Relaxed crystal structures

ScOs3B4 (Cmcm), relaxed in r2SCAN:
{"group": "Cmcm", "cell": {"a": 2.947, "b": 11.804, "c": 9.816}, "sites": [["Sc", "4a", 0, 0, 0], ["Os", "4c", 0, 0.4887, 0.25], ["Os", "8f", 0, 0.2986, 0.6083], ["B", "4c", 0, 0.1288, 0.25], ["B", "4c", 0, 0.8503, 0.25], ["B", "8f", 0, 0.3433, 0.1084]]}

Sc2VRh5B2 (P4/mbm), relaxed in r2SCAN:
{"group": "P4/mbm", "cell": {"a": 9.309, "c": 3.057}, "sites": [["Sc", "4g", 0.1753, 0.6753, 0], ["V", "2a", 0, 0, 0], ["Rh", "2c", 0, 0.5, 0.5], ["Rh", "8j", 0.0712, 0.2185, 0.5], ["B", "4g", 0.3769, 0.8769, 0]]}

ScPdSn (P-62m), relaxed in r2SCAN:
{"group": "P-62m", "cell": {"a": 7.508, "c": 3.582}, "sites": [["Sc", "3f", 0.392, 0, 0], ["Pd", "1a", 0, 0, 0], ["Pd", "2d", "1/3", "2/3", 0.5], ["Sn", "3g", 0.7252, 0, 0.5]]}
